Relaxed structures from a DFT study of an adlayer of atomic I on Al-terminated Ni2Al3(10-11)

They can include metastable forms and reference structures, such as a clean host or a free molecule. Learned potentials proposed many of the starting structures, and made any amorphous part.

A slab (Al60I8Ni30), relaxed in rev-vdW-DF2 with the first 50 atoms held:
98
Lattice="11.7163 0 0 -5.5533 10.3166 0 0 0 25" pbc="T T F"
Al 5.361 1.13 6
Al 1.908 3.193 6
Al -1.546 5.256 6
Al 6.716 7.32 6
Al 3.262 9.383 6
Al 2.685 0.572 6.107
Al 8.154 1.882 6.054
Al -0.769 2.635 6.107
Al 4.7 3.946 6.054
Al 7.493 4.698 6.107
Al 1.246 6.009 6.054
Al 4.039 6.762 6.107
Al -2.208 8.072 6.054
Al 0.585 8.825 6.107
Al 6.055 10.136 6.054
Ni 9.837 0.777 7.418
Ni 6.383 2.841 7.418
Ni 2.929 4.904 7.418
Ni -0.524 6.967 7.418
Ni -3.978 9.031 7.418
Ni 7.162 0.221 7.528
Ni 3.708 2.284 7.528
Ni 0.254 4.348 7.528
Ni -3.2 6.411 7.528
Ni 5.063 8.474 7.528
Al 2.598 0.427 8.839
Al -0.856 2.49 8.839
Al 7.407 4.553 8.839
Al 3.953 6.617 8.839
Al 0.499 8.68 8.839
Al 5.391 1.179 8.892
Al 8.184 1.932 8.946
Al 1.937 3.243 8.892
Al 4.73 3.995 8.946
Al -1.517 5.306 8.892
Al 1.276 6.059 8.946
Al 6.746 7.369 8.892
Al -2.178 8.122 8.946
Al 3.292 9.433 8.892
Al 6.085 10.185 8.946
Ni 7.074 0.074 10.257
Ni 3.62 2.138 10.257
Ni 0.166 4.201 10.257
Ni -3.287 6.264 10.257
Ni 4.975 8.328 10.257
Ni 0.945 1.582 10.366
Ni 9.207 3.645 10.366
Ni 5.753 5.708 10.366
Ni 2.299 7.771 10.366
Ni -1.155 9.835 10.366
Al 2.619 0.436 11.716
Al 5.418 1.224 11.737
Al 8.095 1.792 11.678
Al -0.859 2.514 11.689
Al 1.978 3.325 11.703
Al 4.649 3.85 11.678
Al 7.424 4.583 11.735
Al -1.462 5.356 11.727
Al 1.189 5.939 11.669
Al 3.975 6.625 11.69
Al 6.764 7.442 11.728
Al -2.268 7.97 11.695
Al 0.498 8.702 11.716
Al 3.345 9.507 11.703
Al 6.021 10.052 11.669
Ni 0.865 1.492 13.113
Ni 2.258 7.659 13.113
Ni 9.905 0.848 13.237
Ni 9.091 3.486 13.182
Ni 2.96 4.997 13.238
Ni 5.669 5.531 13.182
Ni -1.277 9.63 13.215
Ni 6.427 2.914 13.263
Ni -0.474 7.057 13.25
Ni -3.923 9.118 13.25
Al 5.347 1.105 14.382
Al 1.94 3.236 14.417
Al -1.677 5.359 14.394
Al 6.868 7.253 14.395
Al 3.285 9.431 14.418
Al 2.666 0.605 14.544
Al -0.798 2.619 14.45
Al 4.04 6.729 14.451
Al 0.624 8.824 14.544
Al 8.054 1.725 14.571
Al 4.609 3.783 14.571
Al 7.448 4.622 14.647
Al 1.182 5.958 14.556
Al 6.04 10.055 14.556
Al -2.265 7.976 14.701
I -0.669 4.022 16.718
I 5.215 7.505 16.72
I 1.031 0.519 16.897
I 1.324 7.344 16.897
I 8.452 0.654 17.003
I 3.481 3.625 17.004
I 7.279 4.336 17.218
I -2.334 7.86 17.29

A slab (Al60I8Ni30), relaxed in rev-vdW-DF2 with the first 50 atoms held:
98
Lattice="11.7163 0 0 -5.5533 10.3166 0 0 0 25" pbc="T T F"
Al 5.361 1.13 6
Al 1.908 3.193 6
Al -1.546 5.256 6
Al 6.716 7.32 6
Al 3.262 9.383 6
Al 2.685 0.572 6.107
Al 8.154 1.882 6.054
Al -0.769 2.635 6.107
Al 4.7 3.946 6.054
Al 7.493 4.698 6.107
Al 1.246 6.009 6.054
Al 4.039 6.762 6.107
Al -2.208 8.072 6.054
Al 0.585 8.825 6.107
Al 6.055 10.136 6.054
Ni 9.837 0.777 7.418
Ni 6.383 2.841 7.418
Ni 2.929 4.904 7.418
Ni -0.524 6.967 7.418
Ni -3.978 9.031 7.418
Ni 7.162 0.221 7.528
Ni 3.708 2.284 7.528
Ni 0.254 4.348 7.528
Ni -3.2 6.411 7.528
Ni 5.063 8.474 7.528
Al 2.598 0.427 8.839
Al -0.856 2.49 8.839
Al 7.407 4.553 8.839
Al 3.953 6.617 8.839
Al 0.499 8.68 8.839
Al 5.391 1.179 8.892
Al 8.184 1.932 8.946
Al 1.937 3.243 8.892
Al 4.73 3.995 8.946
Al -1.517 5.306 8.892
Al 1.276 6.059 8.946
Al 6.746 7.369 8.892
Al -2.178 8.122 8.946
Al 3.292 9.433 8.892
Al 6.085 10.185 8.946
Ni 7.074 0.074 10.257
Ni 3.62 2.138 10.257
Ni 0.166 4.201 10.257
Ni -3.287 6.264 10.257
Ni 4.975 8.328 10.257
Ni 0.945 1.582 10.366
Ni 9.207 3.645 10.366
Ni 5.753 5.708 10.366
Ni 2.299 7.771 10.366
Ni -1.155 9.835 10.366
Al 6.801 7.45 11.645
Al 6.018 10.06 11.65
Al 2.633 0.476 11.727
Al 5.43 1.243 11.74
Al 8.109 1.779 11.68
Al -0.831 2.533 11.727
Al 1.996 3.298 11.736
Al 4.64 3.845 11.7
Al 7.407 4.552 11.692
Al -1.485 5.377 11.706
Al 1.188 5.919 11.704
Al 3.938 6.626 11.692
Al -2.238 7.989 11.682
Al 0.506 8.723 11.737
Al 3.352 9.478 11.726
Ni 9.107 3.481 13.136
Ni 5.659 5.584 13.085
Ni 9.919 0.858 13.211
Ni 0.868 1.42 13.159
Ni 2.193 7.633 13.18
Ni -3.901 9.1 13.162
Ni 6.427 2.933 13.292
Ni 2.979 5.002 13.305
Ni -0.462 7.045 13.268
Ni -1.274 9.696 13.274
Al 6.745 7.336 14.271
Al 5.47 1.107 14.447
Al 1.709 3.3 14.372
Al -1.441 5.197 14.356
Al 3.179 9.482 14.409
Al 7.555 4.796 14.473
Al 4.059 6.828 14.457
Al 5.956 9.929 14.49
Al 2.543 0.464 14.607
Al 8.131 1.778 14.584
Al -0.833 2.583 14.601
Al 4.741 3.986 14.648
Al -2.328 7.817 14.584
Al 0.545 8.77 14.569
Al 1.202 5.935 14.7
I 3.327 2.498 16.547
I 3.905 8.118 16.826
I 6.317 4.774 16.913
I -4.671 10.264 16.937
I 9.439 2.313 16.967
I 0.395 9.984 16.983
I -2.391 7.2 17.122
I 1.122 5.624 17.294

A slab (Al60I9Ni30), relaxed in rev-vdW-DF2 with the first 50 atoms held:
99
Lattice="11.7163 0 0 -5.5533 10.3166 0 0 0 25" pbc="T T F"
Al 5.361 1.13 6
Al 1.908 3.193 6
Al -1.546 5.256 6
Al 6.716 7.32 6
Al 3.262 9.383 6
Al 2.685 0.572 6.107
Al 8.154 1.882 6.054
Al -0.769 2.635 6.107
Al 4.7 3.946 6.054
Al 7.493 4.698 6.107
Al 1.246 6.009 6.054
Al 4.039 6.762 6.107
Al -2.208 8.072 6.054
Al 0.585 8.825 6.107
Al 6.055 10.136 6.054
Ni 9.837 0.777 7.418
Ni 6.383 2.841 7.418
Ni 2.929 4.904 7.418
Ni -0.524 6.967 7.418
Ni -3.978 9.031 7.418
Ni 7.162 0.221 7.528
Ni 3.708 2.284 7.528
Ni 0.254 4.348 7.528
Ni -3.2 6.411 7.528
Ni 5.063 8.474 7.528
Al 2.598 0.427 8.839
Al -0.856 2.49 8.839
Al 7.407 4.553 8.839
Al 3.953 6.617 8.839
Al 0.499 8.68 8.839
Al 5.391 1.179 8.892
Al 8.184 1.932 8.946
Al 1.937 3.243 8.892
Al 4.73 3.995 8.946
Al -1.517 5.306 8.892
Al 1.276 6.059 8.946
Al 6.746 7.369 8.892
Al -2.178 8.122 8.946
Al 3.292 9.433 8.892
Al 6.085 10.185 8.946
Ni 7.074 0.074 10.257
Ni 3.62 2.138 10.257
Ni 0.166 4.201 10.257
Ni -3.287 6.264 10.257
Ni 4.975 8.328 10.257
Ni 0.945 1.582 10.366
Ni 9.207 3.645 10.366
Ni 5.753 5.708 10.366
Ni 2.299 7.771 10.366
Ni -1.155 9.835 10.366
Al 2.611 0.448 11.733
Al 5.443 1.226 11.729
Al 8.094 1.814 11.661
Al -0.837 2.498 11.681
Al 1.954 3.311 11.729
Al 4.638 3.841 11.696
Al 7.404 4.568 11.714
Al -1.461 5.38 11.702
Al 1.215 5.923 11.661
Al 3.966 6.621 11.713
Al -2.268 7.984 11.665
Al 0.497 8.701 11.681
Al 3.331 9.516 11.702
Al 6.006 10.04 11.665
Al 6.768 7.407 11.77
Ni 9.158 3.528 13.112
Ni 2.22 7.672 13.112
Ni 9.862 0.878 13.2
Ni 0.856 1.412 13.165
Ni 6.424 2.926 13.246
Ni 2.985 4.98 13.246
Ni 5.645 5.526 13.201
Ni -0.447 7.037 13.2
Ni -1.261 9.677 13.165
Ni -3.942 9.091 13.261
Al 5.229 1.22 14.403
Al -0.777 2.608 14.444
Al 2.049 3.119 14.403
Al -1.541 5.318 14.42
Al 0.565 8.804 14.445
Al 3.314 9.417 14.42
Al 8.086 1.815 14.542
Al 1.219 5.916 14.541
Al 6.708 7.307 14.505
Al -2.282 7.918 14.541
Al 5.954 9.997 14.541
Al 2.631 0.482 14.633
Al 7.511 4.681 14.556
Al 4.015 6.768 14.556
Al 4.646 3.854 14.685
I 0.413 3.288 16.729
I 0.6 10.176 16.729
I 8.182 3.198 16.882
I -1.619 6.73 16.926
I 2.392 6.656 16.882
I 4.594 10.016 16.926
I 6.394 6.78 17.061
I 2.349 0.009 17.169
I 4.407 3.455 17.242

A slab (Al60I9Ni30), relaxed in rev-vdW-DF2 with the first 50 atoms held:
99
Lattice="11.7163 0 0 -5.5533 10.3166 0 0 0 25" pbc="T T F"
Al 5.361 1.13 6
Al 1.908 3.193 6
Al -1.546 5.256 6
Al 6.716 7.32 6
Al 3.262 9.383 6
Al 2.685 0.572 6.107
Al 8.154 1.882 6.054
Al -0.769 2.635 6.107
Al 4.7 3.946 6.054
Al 7.493 4.698 6.107
Al 1.246 6.009 6.054
Al 4.039 6.762 6.107
Al -2.208 8.072 6.054
Al 0.585 8.825 6.107
Al 6.055 10.136 6.054
Ni 9.837 0.777 7.418
Ni 6.383 2.841 7.418
Ni 2.929 4.904 7.418
Ni -0.524 6.967 7.418
Ni -3.978 9.031 7.418
Ni 7.162 0.221 7.528
Ni 3.708 2.284 7.528
Ni 0.254 4.348 7.528
Ni -3.2 6.411 7.528
Ni 5.063 8.474 7.528
Al 2.598 0.427 8.839
Al -0.856 2.49 8.839
Al 7.407 4.553 8.839
Al 3.953 6.617 8.839
Al 0.499 8.68 8.839
Al 5.391 1.179 8.892
Al 8.184 1.932 8.946
Al 1.937 3.243 8.892
Al 4.73 3.995 8.946
Al -1.517 5.306 8.892
Al 1.276 6.059 8.946
Al 6.746 7.369 8.892
Al -2.178 8.122 8.946
Al 3.292 9.433 8.892
Al 6.085 10.185 8.946
Ni 7.074 0.074 10.257
Ni 3.62 2.138 10.257
Ni 0.166 4.201 10.257
Ni -3.287 6.264 10.257
Ni 4.975 8.328 10.257
Ni 0.945 1.582 10.366
Ni 9.207 3.645 10.366
Ni 5.753 5.708 10.366
Ni 2.299 7.771 10.366
Ni -1.155 9.835 10.366
Al 2.617 0.434 11.681
Al 5.407 1.248 11.729
Al 8.092 1.778 11.696
Al -0.857 2.506 11.714
Al 1.993 3.316 11.702
Al 4.669 3.86 11.661
Al 7.42 4.558 11.713
Al 1.186 5.92 11.666
Al 3.95 6.637 11.682
Al 6.784 7.454 11.701
Al -2.257 7.977 11.666
Al 0.512 8.701 11.732
Al 3.344 9.479 11.73
Al 5.994 10.068 11.661
Al -1.494 5.344 11.77
Ni 0.896 1.465 13.112
Ni 5.674 5.61 13.112
Ni 9.878 0.863 13.247
Ni 6.439 2.917 13.247
Ni 9.099 3.463 13.2
Ni 3.007 4.972 13.202
Ni 2.192 7.613 13.165
Ni -3.955 9.131 13.2
Ni -1.243 9.665 13.164
Ni -0.489 7.028 13.262
Al 2.676 0.544 14.443
Al 5.509 1.053 14.401
Al 1.909 3.257 14.419
Al 4.018 6.741 14.444
Al 6.769 7.353 14.419
Al 3.126 9.476 14.402
Al 4.676 3.856 14.544
Al -1.553 5.243 14.504
Al 1.173 5.856 14.543
Al -2.308 7.934 14.543
Al 5.986 10.07 14.543
Al -0.751 2.619 14.556
Al 7.47 4.707 14.556
Al 0.531 8.733 14.635
Al 8.102 1.795 14.685
I 3.871 1.242 16.72
I 4.063 8.122 16.723
I -0.077 1.141 16.882
I 5.851 4.6 16.883
I 1.839 4.684 16.93
I -3.658 7.962 16.929
I -1.865 4.72 17.059
I 7.865 1.397 17.243
I 0.254 8.276 17.173

A slab (Al60I9Ni30), relaxed in rev-vdW-DF2 with the first 50 atoms held:
99
Lattice="11.7163 0 0 -5.5533 10.3166 0 0 0 25" pbc="T T F"
Al 5.361 1.13 6
Al 1.908 3.193 6
Al -1.546 5.256 6
Al 6.716 7.32 6
Al 3.262 9.383 6
Al 2.685 0.572 6.107
Al 8.154 1.882 6.054
Al -0.769 2.635 6.107
Al 4.7 3.946 6.054
Al 7.493 4.698 6.107
Al 1.246 6.009 6.054
Al 4.039 6.762 6.107
Al -2.208 8.072 6.054
Al 0.585 8.825 6.107
Al 6.055 10.136 6.054
Ni 9.837 0.777 7.418
Ni 6.383 2.841 7.418
Ni 2.929 4.904 7.418
Ni -0.524 6.967 7.418
Ni -3.978 9.031 7.418
Ni 7.162 0.221 7.528
Ni 3.708 2.284 7.528
Ni 0.254 4.348 7.528
Ni -3.2 6.411 7.528
Ni 5.063 8.474 7.528
Al 2.598 0.427 8.839
Al -0.856 2.49 8.839
Al 7.407 4.553 8.839
Al 3.953 6.617 8.839
Al 0.499 8.68 8.839
Al 5.391 1.179 8.892
Al 8.184 1.932 8.946
Al 1.937 3.243 8.892
Al 4.73 3.995 8.946
Al -1.517 5.306 8.892
Al 1.276 6.059 8.946
Al 6.746 7.369 8.892
Al -2.178 8.122 8.946
Al 3.292 9.433 8.892
Al 6.085 10.185 8.946
Ni 7.074 0.074 10.257
Ni 3.62 2.138 10.257
Ni 0.166 4.201 10.257
Ni -3.287 6.264 10.257
Ni 4.975 8.328 10.257
Ni 0.945 1.582 10.366
Ni 9.207 3.645 10.366
Ni 5.753 5.708 10.366
Ni 2.299 7.771 10.366
Ni -1.155 9.835 10.366
Al 2.603 0.435 11.669
Al 5.412 1.265 11.714
Al 8.082 1.79 11.684
Al -0.856 2.502 11.697
Al 2.002 3.302 11.714
Al 4.659 3.877 11.709
Al 7.419 4.568 11.72
Al -1.495 5.364 11.729
Al 1.2 5.901 11.685
Al 3.96 6.634 11.72
Al 6.785 7.436 11.749
Al -2.254 7.979 11.66
Al 0.51 8.685 11.697
Al 3.332 9.479 11.729
Al 5.995 10.051 11.66
Ni 0.87 1.445 13.096
Ni -1.239 9.704 13.096
Ni 9.859 0.871 13.218
Ni 9.107 3.474 13.156
Ni 5.702 5.622 13.201
Ni -0.452 7.031 13.218
Ni 2.196 7.602 13.156
Ni -3.937 9.1 13.212
Ni 6.41 2.952 13.289
Ni 3.015 4.98 13.289
Al 2.635 0.489 14.392
Al 5.442 1.106 14.388
Al 1.85 3.252 14.388
Al -1.431 5.206 14.406
Al 3.163 9.461 14.406
Al -0.759 2.601 14.524
Al 7.542 4.713 14.539
Al 4.029 6.812 14.539
Al -2.237 7.944 14.545
Al 0.551 8.817 14.524
Al 5.956 10.049 14.545
Al 8.068 1.782 14.63
Al 1.199 5.885 14.632
Al 6.764 7.4 14.555
Al 4.704 3.951 14.683
I 3.301 1.603 16.628
I -2.611 4.864 16.826
I 3.421 8.26 16.827
I -0.464 1.338 16.886
I -0.701 8.479 16.885
I 5.157 4.709 17.136
I 7.14 8.028 17.118
I 7.38 1.448 17.153
I 1.231 5.122 17.155
